Relaxed structures: P21/c BaO2H2(001) on P-3m1 CaMg2Sb2(0001)

2 cells of BaO2H2(001) on 6 of CaMg2Sb2(0001), with [010] along [1-100]; the film is strained by +4.2% and +3.4% in the plane and −2.8% along its normal. The learned potential PET-MAD placed the film on the substrate, for up to three pairs of terminations. DFT then relaxed up to 6 Å on each side of the interface, with the rest of the substrate held and the rest of the film rigid, and the same atoms of each slab alone.

The interface (32 Ba, 18 Ca, 64 H, 36 Mg, 64 O and 36 Sb atoms), relaxed in r2SCAN+rVV10:
250
Lattice="0 8.0572 0 -13.9554 0 0 0 0 53.76" pbc="T T F"
Mg -11.632 1.347 7.429
Mg -6.981 1.347 7.429
Mg -2.329 1.347 7.429
Mg -9.306 5.376 7.429
Mg -4.655 5.376 7.429
Mg -0.003 5.376 7.429
Sb -9.305 2.689 8.024
Sb -4.653 2.689 8.024
Sb -0.001 2.689 8.024
Sb -11.631 6.717 8.024
Sb -6.979 6.717 8.024
Sb -2.327 6.717 8.024
Ca -13.952 0.002 9.98
Ca -9.3 0.002 9.98
Ca -4.648 0.002 9.98
Ca -11.626 4.031 9.98
Ca -6.974 4.031 9.98
Ca -2.322 4.031 9.98
Sb -11.63 1.343 11.807
Sb -6.978 1.343 11.807
Sb -2.326 1.343 11.807
Sb -9.304 5.371 11.807
Sb -4.652 5.371 11.807
Sb 0 5.371 11.807
Mg -9.304 2.686 12.734
Mg -4.652 2.686 12.734
Mg 0 2.686 12.734
Mg -11.63 6.714 12.734
Mg -6.978 6.714 12.734
Mg -2.326 6.714 12.734
Mg -11.63 1.343 14.712
Mg -6.978 1.343 14.712
Mg -2.326 1.343 14.712
Mg -9.304 5.371 14.712
Mg -4.652 5.371 14.712
Mg 0 5.371 14.712
Sb -9.304 2.686 15.64
Sb -4.652 2.686 15.64
Sb 0 2.686 15.64
Sb -11.63 6.714 15.64
Sb -6.978 6.714 15.64
Sb -2.326 6.714 15.64
Ca -9.304 0 17.492
Ca -4.652 0 17.492
Ca 0 0 17.492
Ca -11.63 4.029 17.492
Ca -6.978 4.029 17.492
Ca -2.326 4.029 17.492
Sb -11.63 1.343 19.345
Sb -6.978 1.343 19.345
Sb -2.326 1.343 19.345
Sb -9.304 5.371 19.345
Sb -4.652 5.371 19.345
Sb 0 5.371 19.345
Mg -9.304 2.686 20.272
Mg -4.652 2.686 20.272
Mg 0 2.686 20.272
Mg -11.63 6.714 20.272
Mg -6.978 6.714 20.272
Mg -2.326 6.714 20.272
Mg -11.63 1.343 22.25
Mg -6.978 1.343 22.25
Mg -2.326 1.343 22.25
Mg -9.304 5.371 22.25
Mg -4.652 5.371 22.25
Mg 0 5.371 22.25
Sb -9.304 2.682 23.168
Sb -4.652 2.689 23.159
Sb -0.001 2.675 23.183
Sb -11.632 6.708 23.199
Sb -6.978 6.726 23.173
Sb -2.327 6.713 23.187
Ca -9.339 0.018 25.016
Ca -4.634 0.016 25.016
Ca -0.005 0.018 25.049
Ca -11.597 3.933 25.029
Ca -2.385 3.993 25.023
Ca -6.948 4.085 24.979
Sb -6.961 1.465 26.686
Sb -0.02 5.252 26.711
Sb -9.225 5.309 26.884
Sb -2.409 1.363 26.958
Sb -4.688 5.435 27.087
Sb -11.633 1.274 27.219
Mg -11.655 6.517 27.554
Mg -7.085 6.97 27.562
Mg -2.204 6.696 27.654
Mg -9.211 2.624 27.845
Mg -0.071 2.625 27.881
Mg -4.729 2.66 27.864
H -10.868 5.194 29.291
H -7.299 0.257 29.361
O -11.467 5.927 29.507
H -1.54 8.015 29.456
H -1.566 2.736 29.575
O -1.869 7.119 29.645
O -7.246 7.375 29.625
O -8.759 2.565 29.805
O -0.639 2.895 29.816
Ba -6.948 4.626 29.834
H -4.008 5.087 29.761
O -5.181 2.484 29.861
H -11.772 2.556 30.015
Ba -13.879 5.441 30.235
Ba -4.408 7.869 30.151
H -9.562 2.823 30.285
H -4.63 3.166 30.286
Ba -10.159 7.985 30.398
O -4.387 5.155 30.655
O -11.614 2.613 30.971
H -2.808 2.062 31.178
H -10.351 2.009 31.83
H -2.1 6.566 31.964
O -2.89 1.672 32.057
Ba -13.921 1.767 32.242
O -12.295 7.643 32.168
H -8.273 6.669 32.251
Ba -7.086 1.745 32.367
H -5.847 6.663 32.357
O -9.647 1.707 32.45
O -6.762 4.468 32.511
H -7.684 4.774 32.531
H -12.614 6.789 32.489
O -5.6 7.58 32.549
O -9.099 6.292 32.585
O -13.557 4.508 32.695
H -0.539 4.771 32.686
O -2.015 6.168 32.842
Ba -10.863 4.22 33.043
Ba -3.909 4.238 33.036
Ba -3.535 0.225 34.196
Ba -10.548 0.218 34.321
O -12.255 2.272 34.519
O -5.334 2.259 34.474
O -7.846 0.594 34.795
O -0.869 0.594 34.795
H -8.738 2.51 34.787
H -1.76 2.51 34.787
H -13.944 0.997 34.858
H -6.966 0.997 34.858
Ba -7.332 5.878 34.934
Ba -0.355 5.878 34.934
O -8.993 3.434 34.952
O -2.015 3.434 34.952
H -12.886 2.765 35.08
H -5.909 2.765 35.08
O -11.537 5.808 35.136
O -4.559 5.808 35.136
H -10.748 5.913 35.716
H -3.77 5.913 35.716
H -7.596 3.51 36.067
H -0.618 3.51 36.067
O -13.783 3.616 36.647
O -6.806 3.616 36.647
H -12.429 6.659 36.705
H -5.452 6.659 36.705
O -9.353 5.988 36.834
O -2.375 5.988 36.834
H -11.371 0.367 36.928
H -4.394 0.367 36.928
Ba -11.008 3.546 36.853
Ba -4.03 3.546 36.853
O -10.493 0.775 36.989
O -3.516 0.775 36.989
H -9.608 6.913 36.997
H -2.63 6.913 36.997
O -12.988 7.162 37.327
O -6.01 7.162 37.327
Ba -7.788 1.128 37.53
Ba -0.81 1.128 37.53
Ba -7.48 5.158 38.749
Ba -0.502 5.158 38.749
O -9.261 3.137 38.956
O -2.283 3.137 38.956
H -12.641 2.886 39.281
H -5.664 2.886 39.281
O -11.752 4.803 39.292
O -4.775 4.803 39.292
O -12.899 1.964 39.45
O -5.921 1.964 39.45
H -10.873 4.396 39.355
H -3.896 4.396 39.355
Ba -11.239 7.571 39.431
Ba -4.262 7.571 39.431
H -9.819 2.627 39.574
H -2.841 2.627 39.574
O -8.465 7.649 39.633
O -1.487 7.649 39.633
H -7.676 7.54 40.214
H -0.698 7.54 40.214
H -11.503 1.884 40.56
H -4.525 1.884 40.56
O -10.714 1.777 41.141
O -3.736 1.777 41.141
H -9.36 6.796 41.206
H -2.382 6.796 41.206
Ba -7.94 1.851 41.35
Ba -0.963 1.851 41.35
O -13.259 7.466 41.327
O -6.281 7.466 41.327
H -8.299 5.029 41.42
H -1.321 5.029 41.42
O -7.422 4.619 41.484
O -0.444 4.619 41.484
H -13.508 6.54 41.493
H -6.53 6.54 41.493
O -9.954 6.289 41.79
O -2.976 6.289 41.79
Ba -11.71 4.251 41.963
Ba -4.732 4.251 41.963
Ba -11.449 0.202 43.308
Ba -4.471 0.202 43.308
O -13.04 2.346 43.419
O -6.062 2.346 43.419
O -8.778 0.657 43.694
O -1.8 0.657 43.694
H -7.822 0.593 43.832
H -0.844 0.593 43.832
H -9.529 2.669 43.825
H -2.552 2.669 43.825
H -13.761 2.522 44.043
H -6.784 2.522 44.043
Ba -8.262 5.791 43.965
Ba -1.284 5.791 43.965
O -9.869 3.544 44.062
O -2.891 3.544 44.062
O -12.486 5.676 44.057
O -5.509 5.676 44.057
H -11.662 5.916 44.556
H -4.684 5.916 44.556
H -8.381 3.49 45.429
H -1.403 3.49 45.429
H -13.183 6.877 45.403
H -6.205 6.877 45.403
O -10.341 6.255 45.573
O -3.363 6.255 45.573
Ba -11.953 3.649 45.725
Ba -4.975 3.649 45.725
O -13.799 7.561 45.702
O -6.821 7.561 45.702
O -7.554 3.247 45.879
O -0.577 3.247 45.879
O -11.265 1.144 46.119
O -4.288 1.144 46.119
H -10.789 6.913 46.119
H -3.811 6.913 46.119
H -12.104 0.657 46.207
H -5.126 0.657 46.207
Ba -8.71 0.909 46.315
Ba -1.732 0.909 46.315

The strained slab of P21/c BaO2H2(001) alone (32 Ba, 64 H and 64 O atoms), relaxed in r2SCAN+rVV10:
160
Lattice="0 8.0572 0 -13.9554 0 0 0 0 30.24" pbc="T T F"
H -7.518 8.001 6.681
H -0.603 0.275 6.768
H -1.925 2.954 6.917
H -11.971 2.182 7.07
Ba -6.667 4.854 7.209
O -7.835 7.285 7.243
H -10.973 4.409 7.298
H -3.385 4.797 7.367
O -1.152 7.9 7.432
H -4.634 2.773 7.472
O -4.162 5.359 7.522
O -5.444 2.256 7.573
O -12 1.425 7.664
O -11.653 4.981 7.676
O -1.832 3.421 7.753
Ba -3.783 7.981 7.813
Ba -10.437 7.324 7.9
Ba -0.234 5.479 8.113
O -8.667 3.742 8.215
H -9.195 2.937 8.328
H -10.675 1.663 8.798
H -2.521 2.258 8.85
O -9.911 1.542 9.411
Ba -0.007 1.44 9.46
Ba -7.128 1.577 9.53
O -2.817 1.648 9.568
H -8.495 6.22 9.62
H -7.441 4.439 9.682
H -5.873 6.706 9.701
O -6.539 4.78 9.82
O -12.543 7.188 9.803
O -5.466 7.583 9.768
H -1.703 7.234 9.859
O -2.141 6.392 10.022
O -13.723 4.096 10.218
Ba -3.88 4.261 10.222
O -9.287 6.368 10.153
Ba -10.85 4.089 10.273
H -12.258 6.57 10.488
H -0.482 3.736 10.77
Ba -10.51 0.239 11.638
Ba -3.618 0.262 11.605
O -5.352 2.29 11.709
O -12.258 2.17 11.896
O -7.856 0.588 12.065
O -0.878 0.588 12.065
H -13.953 0.991 12.128
H -6.976 0.991 12.128
H -8.747 2.504 12.057
H -1.77 2.504 12.057
O -9.002 3.428 12.222
O -2.025 3.428 12.222
Ba -7.342 5.872 12.204
Ba -0.364 5.872 12.204
H -12.895 2.759 12.35
H -5.918 2.759 12.35
O -11.546 5.802 12.405
O -4.568 5.802 12.405
H -10.757 5.907 12.986
H -3.779 5.907 12.986
H -7.605 3.504 13.337
H -0.627 3.504 13.337
O -13.792 3.61 13.916
O -6.815 3.61 13.916
H -12.438 6.653 13.975
H -5.461 6.653 13.975
Ba -11.017 3.54 14.122
Ba -4.039 3.54 14.122
O -9.362 5.982 14.104
O -2.384 5.982 14.104
H -11.38 0.361 14.198
H -4.403 0.361 14.198
O -10.502 0.769 14.259
O -3.525 0.769 14.259
H -9.617 6.907 14.267
H -2.639 6.907 14.267
O -12.997 7.156 14.597
O -6.019 7.156 14.597
Ba -7.797 1.122 14.8
Ba -0.82 1.122 14.8
Ba -7.489 5.152 16.019
Ba -0.511 5.152 16.019
O -9.27 3.131 16.226
O -2.292 3.131 16.226
H -12.65 2.881 16.551
H -5.673 2.881 16.551
H -10.883 4.391 16.625
H -3.905 4.391 16.625
O -11.761 4.797 16.561
O -4.784 4.797 16.561
O -12.908 1.958 16.72
O -5.93 1.958 16.72
Ba -11.248 7.565 16.701
Ba -4.271 7.565 16.701
H -9.828 2.621 16.844
H -2.85 2.621 16.844
O -8.474 7.643 16.903
O -1.496 7.643 16.903
H -7.685 7.534 17.484
H -0.707 7.534 17.484
H -11.512 1.878 17.83
H -4.534 1.878 17.83
O -10.723 1.771 18.411
O -3.745 1.771 18.411
H -9.369 6.791 18.476
H -2.391 6.791 18.476
Ba -7.949 1.845 18.62
Ba -0.972 1.845 18.62
O -13.268 7.46 18.597
O -6.29 7.46 18.597
H -8.308 5.023 18.69
H -1.33 5.023 18.69
O -7.431 4.613 18.754
O -0.454 4.613 18.754
H -13.517 6.534 18.763
H -6.539 6.534 18.763
O -9.963 6.283 19.06
O -2.985 6.283 19.06
Ba -11.719 4.245 19.233
Ba -4.742 4.245 19.233
Ba -11.458 0.196 20.578
Ba -4.48 0.196 20.578
O -13.049 2.34 20.689
O -6.071 2.34 20.689
O -8.787 0.651 20.964
O -1.809 0.651 20.964
H -7.831 0.587 21.101
H -0.853 0.587 21.101
H -9.539 2.663 21.095
H -2.561 2.663 21.095
Ba -8.271 5.785 21.235
Ba -1.293 5.785 21.235
H -13.771 2.516 21.312
H -6.793 2.516 21.312
O -9.878 3.538 21.332
O -2.9 3.538 21.332
O -12.496 5.67 21.327
O -5.518 5.67 21.327
H -11.671 5.91 21.826
H -4.693 5.91 21.826
H -8.39 3.484 22.699
H -1.413 3.484 22.699
H -13.192 6.871 22.673
H -6.214 6.871 22.673
O -10.35 6.249 22.843
O -3.372 6.249 22.843
Ba -11.962 3.643 22.995
Ba -4.984 3.643 22.995
O -13.808 7.555 22.972
O -6.83 7.555 22.972
O -7.563 3.241 23.149
O -0.586 3.241 23.149
O -11.274 1.138 23.389
O -4.297 1.138 23.389
H -10.798 6.907 23.388
H -3.82 6.907 23.388
H -12.113 0.651 23.477
H -5.135 0.651 23.477
Ba -8.719 0.903 23.585
Ba -1.742 0.903 23.585
